Relaxed structures: Fm-3m Pb(111) on P6/mmm YGa2(0001)

4 cells of Pb(111) on 3 of YGa2(0001), with [1-10] along [1-100]; the film is strained by +2.8% and +2.8% in the plane and −3.1% along its normal. The learned potential PET-MAD placed the film on the substrate, for up to three pairs of terminations. DFT then relaxed up to 6 Å on each side of the interface, with the rest of the substrate held and the rest of the film rigid, and the same atoms of each slab alone.

The interface (Ga18Pb20Y9), relaxed in r2SCAN+rVV10:
47
Lattice="0 7.2119 0 -6.2457 -3.606 0 0 0 38.4" pbc="T T F"
Ga -2.087 1.198 7.473
Ga -4.168 2.399 7.479
Ga -0.004 2.399 7.479
Ga -4.168 4.804 7.473
Ga -0.005 4.804 7.473
Ga -2.086 6.005 7.479
Y -4.164 -0.003 9.292
Y -2.082 3.603 9.292
Y 0 7.209 9.292
Ga -4.165 -2.405 11.328
Ga -2.083 1.201 11.328
Ga -4.165 2.402 11.343
Ga -0.001 2.402 11.343
Ga -0.001 4.807 11.328
Ga -2.083 6.008 11.343
Y -4.169 -0.003 13.334
Y -0.007 0.002 13.333
Y -2.079 3.615 13.335
Ga -4.168 -2.383 15.379
Ga -2.075 1.202 15.379
Ga -4.171 2.406 15.401
Ga -0.018 4.811 15.388
Ga -2.078 -1.199 15.476
Ga -0.009 2.419 15.472
Y -4.157 0.057 17.361
Y -6.168 3.616 17.352
Y -2.193 3.566 17.386
Pb -1.712 0.656 19.775
Pb -4.381 2.289 19.796
Pb -0.281 3.579 19.826
Pb -3.799 -1.845 19.876
Pb -6.195 -1.87 22.514
Pb -2.874 -0.112 22.631
Pb -6.146 1.673 22.573
Pb -3.152 3.579 22.554
Pb -5.066 -0.022 25.356
Pb -1.943 1.781 25.356
Pb -5.066 3.584 25.356
Pb -1.943 5.387 25.356
Pb -4.027 -1.827 28.206
Pb -0.904 -0.024 28.206
Pb -4.027 1.779 28.206
Pb -0.904 3.582 28.206
Pb -6.105 -1.828 30.867
Pb -2.982 -0.025 30.867
Pb -6.105 1.778 30.867
Pb -2.982 3.581 30.867

The strained slab of Fm-3m Pb(111) alone (Pb20), relaxed in r2SCAN+rVV10:
20
Lattice="0 7.2119 0 -6.2457 -3.606 0 0 0 25.6" pbc="T T F"
Pb -4.153 -1.784 7.446
Pb -1.056 0.038 7.444
Pb -4.096 1.749 7.444
Pb -1.032 3.514 7.44
Pb -6.215 -1.832 10.019
Pb -3.099 -0.029 10.023
Pb -6.234 1.777 9.975
Pb -3.113 3.588 9.999
Pb -5.138 0.039 12.791
Pb -2.016 1.842 12.791
Pb -5.138 3.645 12.791
Pb -2.016 5.448 12.791
Pb -4.099 -1.767 15.64
Pb -0.977 0.036 15.64
Pb -4.099 1.839 15.64
Pb -0.977 3.642 15.64
Pb -6.178 -1.768 18.301
Pb -3.055 0.035 18.301
Pb -6.178 1.838 18.301
Pb -3.055 3.642 18.301

The interface (Ga18Pb20Y9), relaxed in r2SCAN+rVV10:
47
Lattice="0 7.2119 0 -6.2457 -3.606 0 0 0 38.4" pbc="T T F"
Y -4.172 -0.003 7.33
Y -0.008 -0.003 7.33
Y -2.09 3.603 7.33
Ga -2.085 1.2 9.225
Ga -4.166 2.401 9.232
Ga -0.002 2.401 9.232
Ga -4.167 4.806 9.225
Ga -0.003 4.806 9.225
Ga -2.084 6.006 9.232
Y -4.165 -0.003 11.283
Y -2.083 3.603 11.283
Y -0.001 7.209 11.283
Ga -4.164 4.803 13.246
Ga -0.001 4.804 13.247
Ga -2.083 1.197 13.27
Ga -4.166 2.401 13.347
Ga -2.082 6.004 13.345
Ga -6.245 -1.207 13.356
Y -4.167 -0.003 15.345
Y -6.244 3.594 15.358
Y -2.08 3.603 15.356
Ga -2.086 -1.202 17.222
Ga -2.076 1.198 17.247
Ga -4.157 2.393 17.222
Ga -0.002 2.395 17.184
Ga -4.17 -2.408 17.282
Ga 0 4.792 17.315
Pb -5.696 2.734 19.916
Pb -2.663 4.621 19.945
Pb -5.682 -0.804 20.063
Pb -2.608 0.873 20.092
Pb -1.599 -0.888 22.815
Pb -4.772 1.184 22.783
Pb -1.418 2.636 22.781
Pb -4.558 4.553 22.81
Pb -3.54 -0.789 25.589
Pb -0.418 1.014 25.589
Pb -3.54 2.817 25.589
Pb -0.418 4.62 25.589
Pb -5.624 -0.791 28.438
Pb -2.501 1.012 28.438
Pb -5.624 2.815 28.438
Pb -2.501 4.618 28.438
Pb -4.58 -2.595 31.099
Pb -1.457 -0.792 31.099
Pb -4.58 1.011 31.099
Pb -1.457 2.814 31.099
